Relaxed structures from a DFT study of a Si dangling bond (backed by two Si and one O) near the interface of HfO2/SiO2 on Si(001)

They can include metastable forms and reference structures, such as a clean host or a free molecule. Learned potentials proposed many of the starting structures, and made any amorphous part.

A periodic cell (H7Hf66O260Si244, charge -1), relaxed in HSE06:
577
Lattice="10.8885 10.8885 0 -10.8885 10.8885 0 1.0762 -0.3654 37.9438" pbc="T T T"
O -8.03 13.61 0.148
O 2.858 13.609 0.148
O -2.563 8.107 0.202
O -2.564 18.996 0.201
Si -1.421 9.26 0.265
Si -6.853 14.733 0.291
Si 4.035 14.733 0.291
Si -1.422 20.149 0.264
Si 1.6 1.724 0.423
Si 2.009 7.049 0.374
Si -6.782 9.386 0.429
Si 4.107 9.385 0.428
Si 1.6 12.612 0.423
Si 2.009 17.938 0.374
Si -3.682 6.97 0.498
Si -3.683 17.859 0.497
Si -1.709 3.568 0.621
Si -3.38 12.679 0.582
Si 7.509 12.68 0.582
Si -1.709 14.457 0.621
Si 0.247 8.143 1.547
Si 0.247 19.032 1.546
Si -8.057 10.939 1.624
Si 2.831 10.938 1.623
Si 3.028 5.457 1.717
Si -5.251 8.189 1.747
Si 5.637 8.19 1.746
Si -2.404 10.898 1.716
Si 8.485 10.898 1.715
Si -5.215 13.664 1.663
Si 5.674 13.664 1.663
Si 3.028 16.345 1.716
Si -2.576 5.382 1.802
Si -2.577 16.271 1.8
Si 0.105 2.759 1.856
Si 0.105 13.646 1.855
Si -1.099 6.79 2.996
Si -9.36 9.531 2.998
Si 1.53 9.53 2.998
Si -3.853 9.567 3.047
Si 7.035 9.567 3.046
Si -6.616 12.264 2.981
Si 4.273 12.263 2.98
Si -1.101 17.679 2.993
Si 1.562 4.156 3.068
Si -6.545 6.797 3.124
Si 4.344 6.797 3.124
Si 1.561 15.042 3.066
Si -1.103 1.288 3.19
Si -3.963 4.105 3.158
Si -1.102 12.176 3.19
Si -3.963 14.994 3.157
Si -2.538 2.705 4.433
Si 0.215 5.486 4.439
Si -7.976 8.187 4.381
Si -2.481 8.161 4.369
Si 2.913 8.187 4.383
Si -5.257 10.912 4.382
Si 5.632 10.912 4.382
Si -7.959 13.626 4.377
Si -2.538 13.593 4.433
Si 2.929 13.625 4.375
Si 0.212 16.373 4.433
Si -2.482 19.05 4.367
Si -5.244 5.465 4.534
Si -10.631 10.833 4.494
Si 0.258 10.833 4.493
Si -5.245 16.353 4.534
Si -1.155 4.089 5.769
Si 4.252 4.08 5.799
Si -3.83 6.832 5.8
Si 1.569 6.843 5.776
Si -6.603 9.54 5.756
Si -1.15 9.494 5.792
Si 4.287 9.541 5.757
Si 6.982 12.25 5.775
Si -9.282 12.259 5.784
Si -3.906 12.25 5.775
Si 1.608 12.257 5.783
Si -1.156 14.978 5.768
Si 4.252 14.967 5.798
Si -3.83 17.722 5.799
Si 1.565 17.729 5.769
Si -1.152 20.383 5.79
Si 0.215 2.728 7.128
Si 2.91 5.47 7.131
Si -5.227 8.189 7.13
Si 5.662 8.189 7.133
Si -2.526 10.883 7.106
Si 8.364 10.885 7.107
Si -5.251 13.615 7.134
Si 0.214 13.614 7.125
Si 5.64 13.616 7.134
Si 2.906 16.359 7.123
Si -2.494 5.447 7.16
Si 0.207 8.155 7.161
Si -7.936 10.904 7.154
Si 2.953 10.904 7.156
Si -2.497 16.335 7.159
Si 0.207 19.043 7.156
Si -1.173 1.362 8.468
Si -3.887 4.081 8.491
Si 1.56 4.117 8.487
Si -6.599 6.807 8.475
Si -1.142 6.804 8.534
Si 4.294 6.81 8.484
Si -9.32 9.527 8.487
Si -3.859 9.544 8.494
Si 1.573 9.526 8.492
Si 7.028 9.547 8.494
Si -1.171 12.247 8.466
Si -6.576 12.267 8.518
Si 4.316 12.266 8.517
Si -3.892 14.971 8.491
Si 1.562 15.001 8.482
Si -1.145 17.696 8.53
Si 2.952 2.783 9.832
Si -5.245 5.449 9.844
Si -7.936 8.181 9.844
Si 0.165 10.862 9.82
Si 11.06 10.87 9.816
Si -2.542 13.593 9.842
Si 8.356 13.603 9.85
Si 2.955 13.672 9.831
Si 0.212 5.442 9.886
Si 5.641 5.442 9.857
Si -2.523 8.175 9.872
Si 2.949 8.175 9.854
Si 8.367 8.18 9.873
Si -5.194 10.91 9.858
Si 5.697 10.913 9.865
Si 0.212 16.33 9.876
Si 1.554 1.384 11.063
Si 1.563 12.262 11.059
Si -1.199 4.088 11.198
Si -3.905 6.81 11.203
Si 1.586 6.821 11.222
Si 6.983 6.817 11.207
Si -6.534 9.532 11.186
Si 4.356 9.531 11.187
Si -1.203 14.971 11.181
Si 1.588 17.711 11.206
Si 4.302 4.111 11.272
Si -1.177 9.528 11.261
Si 9.706 9.548 11.256
Si -3.861 12.245 11.275
Si 7.032 12.251 11.277
Si 4.322 14.995 11.26
Si 0.198 2.677 12.434
Si -7.921 10.978 12.38
Si 2.965 10.968 12.392
Si 0.174 13.538 12.416
Si -2.537 5.487 12.56
Si 2.94 5.497 12.617
Si -5.203 8.181 12.614
Si 0.202 8.152 12.584
Si 5.679 8.178 12.626
Si -5.218 13.615 12.639
Si -2.552 16.352 12.556
Si 2.971 16.409 12.593
Si 0.223 19.068 12.563
Si -2.561 10.843 12.68
Si 8.341 10.867 12.695
Si 5.689 13.626 12.651
Si -9.219 9.614 13.727
Si 1.663 9.591 13.725
Si 1.532 14.931 13.684
Si 1.444 4.122 13.755
Si -1.094 1.354 13.915
Si -1.094 6.734 13.942
Si -6.628 12.217 13.911
Si -1.102 12.204 13.907
Si 4.283 12.204 13.907
Si -1.158 17.708 13.908
Si -3.849 4.133 14.001
Si -6.629 6.925 14.036
Si 4.241 6.917 14.033
Si -3.88 15.011 14.002
Si -3.873 9.466 14.137
Si 7.006 9.486 14.132
Si 2.595 2.563 15.026
Si 2.621 13.404 15.043
Si 0.044 16.068 15.04
Si 0.565 0.205 15.14
Si 0.566 11.067 15.142
Si -2.118 3.022 15.189
Si -7.602 8.787 15.194
Si 3.279 8.775 15.202
Si -5.785 10.412 15.196
Si 5.097 10.402 15.21
Si -2.163 13.857 15.158
Si 0.174 5.309 15.332
Si -5.014 5.766 15.288
Si 5.853 5.771 15.291
Si -2.605 7.814 15.422
Si 8.24 7.849 15.443
O 1.571 1.407 15.579
O 1.563 12.284 15.58
O -1.05 14.973 15.644
O -1.036 4.119 15.704
O -3.82 6.772 15.748
O 7.064 6.766 15.745
H 0.826 16.69 16.13
O 3.066 3.316 16.393
O 3.042 14.219 16.386
O 0.325 10.254 16.549
O -2.716 13.093 16.495
O 8.168 13.109 16.492
O 0.327 21.154 16.544
H -5.513 10.832 16.602
H 5.38 10.835 16.609
O 5.138 5.402 16.708
O 2.518 8.682 16.682
O 5.145 16.275 16.699
O 2.505 19.558 16.668
O -1.965 8.086 16.93
O -1.978 18.989 16.935
Si 1.295 9.366 17.517
Si 1.297 20.267 17.509
Si 2.591 3.388 17.929
Si 2.587 14.285 17.932
O -4.415 14.431 17.907
O 6.475 14.427 17.935
O -0.866 5.921 18.041
Si -3.023 13.615 17.99
Si 7.87 13.608 17.994
O -0.844 16.823 17.986
O 1.072 3.971 18.091
Si 5.313 4.646 18.11
O 1.07 14.889 18.069
Si 5.319 15.536 18.109
Si -1.087 7.516 18.173
O 0.347 8.261 18.216
Si -1.091 18.413 18.173
O 0.344 19.154 18.197
O -1.663 3.47 18.509
O -1.665 14.384 18.476
O 3.828 4.213 18.616
Si -0.382 4.492 18.637
O -8.212 12.798 18.562
O 2.663 12.806 18.556
O 3.825 15.108 18.608
Si -0.387 15.4 18.628
O -8.919 10.268 18.684
O 1.961 10.274 18.686
O 7.48 12.376 18.944
O -3.403 12.398 18.959
O -4.958 5.581 19.289
O 5.94 5.569 19.29
Si -8.823 11.661 19.505
Si 2.059 11.664 19.503
O -1.861 7.784 19.616
O -1.857 18.655 19.616
O 0.561 1.273 19.884
O 0.558 12.174 19.884
O -4.223 10.093 19.974
O 6.666 10.082 19.974
O -0.164 4.718 20.219
Si -3.352 11.45 20.247
Si 7.534 11.443 20.241
O -0.18 15.631 20.205
O 9.124 11.149 20.461
O -1.763 11.153 20.462
Si -4.518 5.199 20.799
Si -4.517 16.083 20.802
O -7.963 11.494 20.86
O 2.925 11.503 20.855
Si -0.496 1.04 21.052
O -3.078 4.551 21.097
Si -0.496 11.933 21.053
O -3.076 15.435 21.098
Si -1.693 8 21.211
Si -1.69 18.886 21.213
Hf -4.894 8.808 21.285
Hf 5.994 8.804 21.29
O -5.621 15.062 21.443
O 5.267 15.063 21.438
O -4.53 6.67 21.504
O 6.362 6.667 21.503
O -0.546 8.961 21.637
O -3.822 12.116 21.633
O 7.063 12.111 21.628
O -0.538 19.846 21.623
O 3.242 5.781 21.676
O 3.243 16.671 21.674
Hf -1.179 4.475 21.812
Hf -1.178 15.367 21.815
O -0.857 2.42 21.901
O 4.149 8.248 21.892
O -6.737 8.251 21.897
O -0.856 13.315 21.899
O -3.046 8.562 22.03
O 7.847 8.561 22.029
O -1.577 6.585 22.059
O -1.574 17.473 22.062
O 2.839 3.171 22.179
Si 3.877 4.389 22.198
O 1.553 7.727 22.157
O 2.838 14.062 22.175
Si 3.878 15.279 22.197
O 1.555 18.614 22.156
O 0.163 0.293 22.334
O 0.168 11.187 22.332
Si 3.012 7.209 22.376
Si 3.014 18.098 22.378
O -5.468 10.269 22.574
O 5.419 10.268 22.574
Hf -7.763 11.944 22.767
Hf 3.125 11.946 22.763
Hf 0.696 9.256 23.133
O 0.382 15.71 23.149
Hf 0.696 20.144 23.131
O 0.379 4.82 23.153
Hf -3.316 6.643 23.314
O -8.295 9.98 23.286
O 2.596 9.983 23.282
Hf -3.316 17.533 23.316
Hf -4.315 11.753 23.518
Hf 6.573 11.753 23.515
O -6.006 12.837 23.57
O 4.881 12.837 23.568
O 1.58 1.838 23.726
O 1.583 12.729 23.727
O -4.426 5.022 23.831
O -4.424 15.912 23.831
Hf -0.457 1.563 23.943
O 3.834 4.619 23.854
Hf -0.455 12.453 23.945
O 3.835 15.507 23.852
O -2.04 15.77 23.946
O -2.042 4.883 23.951
O 3.343 7.229 24.049
O 5.877 7.621 24.047
O -2.486 12.888 24.005
O 8.399 12.889 24.003
O -5.012 7.619 24.051
Hf -6.444 9.208 24.121
Hf 4.442 9.211 24.122
O 3.343 18.116 24.05
Hf 1.836 3.848 24.176
Hf 1.838 14.738 24.177
Hf -0.471 6.051 24.725
O 0.568 7.848 24.665
O -0.252 10.634 24.734
O 10.634 10.631 24.734
Hf -0.47 16.939 24.726
O 0.567 18.735 24.663
O -2.171 7.453 24.779
O -2.17 18.341 24.779
O -4.672 10.171 24.893
O 6.217 10.171 24.89
Hf 5.037 5.935 24.992
Hf -3.393 14.512 25.016
Hf 7.495 14.513 25.015
Hf 5.038 16.823 24.993
O -7.179 11.237 25.074
O 3.71 11.235 25.076
O 0.109 3.079 25.261
O 0.11 13.97 25.261
O 1.368 5.502 25.457
O -4.321 12.583 25.524
O 6.566 12.582 25.523
O 1.368 16.39 25.456
Hf -6.359 13.093 25.702
Hf 4.53 13.092 25.702
O 2.708 3.024 25.895
O 2.708 13.914 25.895
O -5.308 14.912 25.938
O 5.579 14.911 25.938
Hf 2.151 7.333 26.01
O -7.184 8.79 26.025
O 3.704 8.79 26.026
Hf 2.152 18.222 26.009
O -4.197 6.285 26.336
O 6.69 6.287 26.335
O 3.749 6.041 26.511
O -2.281 9.782 26.519
O 8.607 9.781 26.519
O 3.748 16.93 26.511
O -1.108 6.013 26.605
O -1.109 16.901 26.604
Hf -4.063 10.661 26.75
Hf 6.826 10.662 26.748
Hf -2.591 7.594 26.777
Hf 8.297 7.594 26.778
Hf -0.362 10.444 26.788
Hf 10.526 10.444 26.787
O 1.455 0.788 26.861
O -2.909 3.768 26.913
O 1.278 9.137 26.875
Hf -7.87 10.486 26.91
Hf 3.019 10.486 26.912
O 1.455 11.677 26.861
O -2.908 14.658 26.913
O 1.278 20.025 26.874
O -0.962 1.47 27.048
O -0.961 12.36 27.047
Hf 0.933 2.725 27.159
Hf 0.934 13.615 27.159
O -6.201 11.808 27.35
O 4.687 11.808 27.351
O -4.387 8.844 27.563
O 6.5 8.845 27.563
Hf -4.383 4.932 27.899
Hf -4.383 15.821 27.898
O -0.917 7.947 28.02
O -0.917 18.835 28.019
O 1.938 6.916 28.067
O 1.938 17.805 28.067
O -0.507 3.928 28.203
O -3.632 12.044 28.181
O 7.256 12.043 28.181
O -0.507 14.817 28.203
O 2.235 3.801 28.322
O 2.236 14.689 28.322
Hf -2.02 13.401 28.381
Hf 8.868 13.401 28.381
Hf 3.375 5.483 28.494
O -2.867 6.186 28.548
O -5.985 14.588 28.477
O 4.903 14.588 28.478
Hf 3.375 16.372 28.494
O -2.867 17.076 28.547
Hf -0.935 5.873 28.743
Hf -0.935 16.762 28.743
O -5.676 6.416 28.848
O 5.212 6.416 28.848
O -8.117 9.73 28.875
O 2.771 9.73 28.877
O -0.27 10.342 28.869
O 10.619 10.341 28.869
Hf 0.828 8.524 28.975
Hf 0.829 19.412 28.974
Hf -5.299 12.783 29.202
Hf 5.59 12.783 29.202
O 0.918 1.882 29.363
Hf -5.123 8.353 29.391
Hf 5.765 8.353 29.391
O 0.918 12.771 29.363
O -3.595 14.367 29.412
O 7.294 14.366 29.412
O -5.489 10.503 29.653
O 5.4 10.504 29.654
O -7.164 12.411 29.9
O 3.724 12.412 29.901
O 0.173 6.949 30.11
O 0.173 17.837 30.109
Hf 2.352 2.986 30.204
Hf 2.353 13.875 30.204
O -1.625 12.77 30.268
O 9.264 12.769 30.268
O 2.89 5.12 30.377
O -3.515 8.232 30.378
O 7.374 8.233 30.377
O 2.89 16.008 30.378
Hf -7.285 10.382 30.526
Hf 3.604 10.383 30.527
Hf 0.001 11.386 30.582
Hf 10.889 11.385 30.581
O -1.347 4.654 30.764
O -1.347 15.543 30.764
O -6.474 8.501 30.9
O 4.415 8.501 30.9
O 0.901 9.369 30.882
O 0.902 20.257 30.882
O -5.036 13.39 31.246
O 5.853 13.39 31.247
Hf -2.963 14.139 31.4
Hf 7.926 14.139 31.401
O 1.94 0.856 31.606
O 1.939 11.745 31.606
O 1.065 3.697 31.668
O 1.065 14.585 31.669
Si -3.174 8.419 31.943
Si 7.715 8.419 31.942
Si -0.304 4.503 31.977
Si -0.304 15.392 31.977
O 3.512 3.4 32.061
O -3.816 4.93 32.093
Hf 0.274 7.874 32.141
O 3.512 14.288 32.061
O -3.816 15.819 32.092
Hf 0.274 18.762 32.14
O -1.715 7.856 32.192
O -1.714 18.745 32.191
O 2.403 7.224 32.258
O -3.42 9.962 32.329
O 7.469 9.962 32.329
O -1.009 10.996 32.277
O 9.88 10.995 32.277
O 2.403 18.113 32.258
Hf 2.519 5.198 32.461
Si -6.061 13.493 32.514
Si 4.827 13.493 32.514
Hf 2.519 16.087 32.461
O 0.357 5.823 32.615
O -3.069 12.606 32.633
O 7.819 12.605 32.634
O 0.357 16.711 32.614
O -7.681 9.849 32.7
O 3.208 9.849 32.701
O -4.375 7.599 32.761
O 6.514 7.599 32.76
Si -2.474 11.147 32.931
Si 8.415 11.147 32.931
O -6.644 12.015 32.876
O 4.244 12.015 32.876
O 4.737 5.965 32.95
Hf -6.828 7.965 32.962
Hf 4.06 7.965 32.962
Si -8.152 11.37 32.995
Si 2.736 11.37 32.995
O 4.737 16.854 32.951
O -1.104 3.599 33.093
Si -4.504 5.95 33.102
Si 6.384 5.95 33.101
O -1.105 14.488 33.093
O 0.292 8.718 33.933
O -5.462 14.196 33.855
O 5.427 14.196 33.855
O 0.293 19.607 33.932
O 1.917 0.786 34.315
O 1.917 11.675 34.314
O 2.447 5.222 34.42
O 2.446 16.11 34.42
O -3.698 5.848 34.515
O -3.698 16.737 34.513
O -2.62 10.966 34.553
O 8.269 10.966 34.553
Si -0.897 3.441 34.752
O 3.421 7.634 34.817
Si -0.897 14.329 34.752
O 3.421 18.523 34.817
O 0.626 2.884 35.099
O 0.625 13.772 35.099
O -1.626 18.349 35.249
O 3.487 2.524 35.338
O -1.258 4.91 35.303
O -1.626 7.46 35.251
O -2.09 13.397 35.267
O 3.486 13.413 35.337
O 8.799 13.396 35.267
O -1.258 15.799 35.302
Si 2.45 6.471 35.441
Si -0.135 8.139 35.368
Si -5.778 13.676 35.384
Si 5.11 13.675 35.384
Si 2.45 17.36 35.441
Si -0.135 19.028 35.367
Si 1.957 1.947 35.457
Si -2.405 6.061 35.487
O -4.684 12.459 35.518
O 6.205 12.459 35.518
Si 1.957 12.835 35.457
Si -2.405 16.95 35.486
Si -3.072 12.136 35.57
Si 7.817 12.135 35.57
O 0.943 6.992 35.724
O 0.943 17.88 35.723
O -0.085 9.214 36.612
O -5.454 14.676 36.629
O 5.434 14.676 36.629
O -0.085 20.103 36.611
O 1.874 1.248 36.913
O 2.871 5.907 36.905
O 1.874 12.136 36.913
O 2.871 16.796 36.904
O -3.03 6.001 36.981
O -3.031 16.891 36.98
O -2.739 11.682 37.071
O 8.15 11.682 37.071
H -0.16 3.623 37.231
H -5.065 9.597 37.161
H 5.826 9.595 37.16
H -0.16 14.511 37.23
O -6.791 7.892 37.897
O 4.098 7.891 37.896
